Relaxed crystal structures

Mg3V2O8 (Cmce), relaxed in r2SCAN+rVV10:
{"group": "Cmce", "cell": {"a": 6.01, "b": 11.404, "c": 8.265}, "sites": [["Mg", "4a", 0, 0, 0], ["Mg", "8e", 0.25, 0.1357, 0.25], ["V", "8f", 0, 0.1204, 0.6199], ["O", "8f", 0, 0.0028, 0.246], ["O", "8f", 0, 0.2479, 0.7278], ["O", "16g", 0.2296, 0.1181, 0.5011]]}

Ba3SeO6 (R-3), relaxed in r2SCAN+rVV10:
{"group": "R-3", "cell": {"a": 6.101, "c": 14.555}, "sites": [["Ba", "3a", 0, 0, 0], ["Ba", "6c", 0, 0, 0.2526], ["Se", "3b", 0, 0, 0.5], ["O", "18f", 0.0581, 0.4836, 0.2385]]}

Ba3SeO6 (C2/m), relaxed in r2SCAN+rVV10:
{"group": "C2/m", "cell": {"a": 10.427, "b": 5.986, "c": 6.122, "beta": 125.06}, "sites": [["Ba", "2a", 0, 0, 0], ["Ba", "4i", 0.2464, 0, 0.7431], ["Se", "2d", 0, 0.5, 0.5], ["O", "4i", 0.2916, 0, 0.2389], ["O", "8j", 0.029, 0.2861, 0.3229]]}

BaSr2SeO6 (P21/c), no spin, relaxed in r2SCAN+rVV10:
{"group": "P2_1/n", "cell": {"a": 5.782, "b": 6.109, "c": 8.32, "beta": 90.12}, "sites": [["Se", "2a", 0, 0, 0], ["Ba", "2d", 0, 0, 0.5], ["Sr", "4e", 0.5142, 0.956, 0.2422], ["O", "4e", 0.1019, 0.0649, 0.2009], ["O", "4e", 0.7451, 0.165, 0.0339], ["O", "4e", 0.1542, 0.2404, 0.9232]]}

NaNbO2 (P63/mmc), no spin, relaxed in r2SCAN+rVV10:
{"group": "P6_3/mmc", "cell": {"a": 2.95, "c": 11.451}, "sites": [["Na", "2a", 0, 0, 0], ["Nb", "2d", "1/3", "2/3", 0.75], ["O", "4f", "1/3", "2/3", 0.1362]]}

NaAlO2 (R-3m), no spin, relaxed in r2SCAN+rVV10:
{"group": "R-3m", "cell": {"a": 2.86, "c": 15.783}, "sites": [["Na", "3a", 0, 0, 0], ["Al", "3b", 0, 0, 0.5], ["O", "6c", 0, 0, 0.2301]]}

Mg5Se4S (Immm), relaxed in r2SCAN+rVV10:
{"group": "Immm", "cell": {"a": 3.818, "b": 5.405, "c": 19.107}, "sites": [["Mg", "2a", 0, 0, 0], ["Mg", "4i", 0, 0, 0.2015], ["Mg", "4i", 0, 0, 0.4054], ["Se", "4j", 0.5, 0, 0.0992], ["Se", "4j", 0.5, 0, 0.3021], ["S", "2d", 0.5, 0, 0.5]]}

Mg5Se4S (R-3m), relaxed in r2SCAN+rVV10:
{"group": "R-3m", "cell": {"a": 3.82, "c": 46.784}, "sites": [["S", "3a", 0, 0, 0], ["Mg", "6c", 0, 0, 0.099], ["Se", "6c", 0, 0, 0.2005], ["Mg", "6c", 0, 0, 0.302], ["Se", "6c", 0, 0, 0.3985], ["Mg", "3b", 0, 0, 0.5]]}
